Relaxed crystal structures

Hf9Re4As (P63/mmc), relaxed in r2SCAN:
{"group": "P6_3/mmc", "cell": {"a": 8.612, "c": 8.585}, "sites": [["Hf", "6h", 0.5438, 0.0876, 0.25], ["Hf", "12k", 0.1919, 0.3838, 0.0493], ["Re", "2a", 0, 0, 0], ["Re", "6h", 0.8906, 0.7812, 0.25], ["As", "2c", "1/3", "2/3", 0.25]]}

Hf4Re3Be5 (P63/mmc), relaxed in r2SCAN:
{"group": "P6_3/mmc", "cell": {"a": 5.066, "c": 15.946}, "sites": [["Hf", "4e", 0, 0, 0.0893], ["Hf", "4f", "1/3", "2/3", 0.8468], ["Be", "4f", "1/3", "2/3", 0.1169], ["Be", "6g", 0.5, 0, 0], ["Re", "6h", 0.1664, 0.3328, 0.25]]}

Hf4Re5Be3 (P63/mmc), relaxed in r2SCAN:
{"group": "P6_3/mmc", "cell": {"a": 5.111, "c": 16.726}, "sites": [["Hf", "4e", 0, 0, 0.0942], ["Hf", "4f", "1/3", "2/3", 0.8472], ["Re", "4f", "1/3", "2/3", 0.1143], ["Be", "6g", 0.5, 0, 0], ["Re", "6h", 0.1642, 0.3284, 0.25]]}

Hf2Re3Ir (P63/mmc), relaxed in r2SCAN:
{"group": "P6_3/mmc", "cell": {"a": 5.155, "c": 8.818}, "sites": [["Hf", "4f", "1/3", "2/3", 0.068], ["Ir", "2a", 0, 0, 0], ["Re", "6h", 0.8285, 0.657, 0.25]]}

HfIr2 (P63/mmc), relaxed in r2SCAN:
{"group": "P6_3/mmc", "cell": {"a": 5.22, "c": 8.41}, "sites": [["Hf", "4f", "1/3", "2/3", 0.072], ["Ir", "2a", 0, 0, 0], ["Ir", "6h", 0.8292, 0.6584, 0.25]]}

Hf2Re3Pt (P63/mmc), relaxed in r2SCAN:
{"group": "P6_3/mmc", "cell": {"a": 5.145, "c": 8.939}, "sites": [["Hf", "4f", "1/3", "2/3", 0.0734], ["Pt", "2a", 0, 0, 0], ["Re", "6h", 0.8291, 0.6582, 0.25]]}

Hf2Re3Ir (P63/mmc), relaxed in PBEsol:
{"group": "P6_3/mmc", "cell": {"a": 5.138, "c": 8.748}, "sites": [["Hf", "4f", "1/3", "2/3", 0.0673], ["Ir", "2a", 0, 0, 0], ["Re", "6h", 0.8286, 0.6572, 0.25]]}

Hf2Re3Ir (P63/mmc), relaxed in r2SCAN:
{"group": "P6_3/mmc", "cell": {"a": 5.144, "c": 17.738}, "sites": [["Hf", "4e", 0, 0, 0.0899], ["Hf", "4f", "1/3", "2/3", 0.8415], ["Ir", "4f", "1/3", "2/3", 0.1269], ["Re", "6g", 0.5, 0, 0], ["Re", "6h", 0.1616, 0.3232, 0.25]]}

Hf2Re3Rh (P63/mmc), relaxed in r2SCAN:
{"group": "P6_3/mmc", "cell": {"a": 5.141, "c": 8.832}, "sites": [["Hf", "4f", "1/3", "2/3", 0.0692], ["Rh", "2a", 0, 0, 0], ["Re", "6h", 0.8295, 0.659, 0.25]]}

HfRe2 (P63/mmc), relaxed in PBEsol:
{"group": "P6_3/mmc", "cell": {"a": 5.223, "c": 8.562}, "sites": [["Hf", "4f", "1/3", "2/3", 0.0623], ["Re", "2a", 0, 0, 0], ["Re", "6h", 0.8283, 0.6566, 0.25]]}
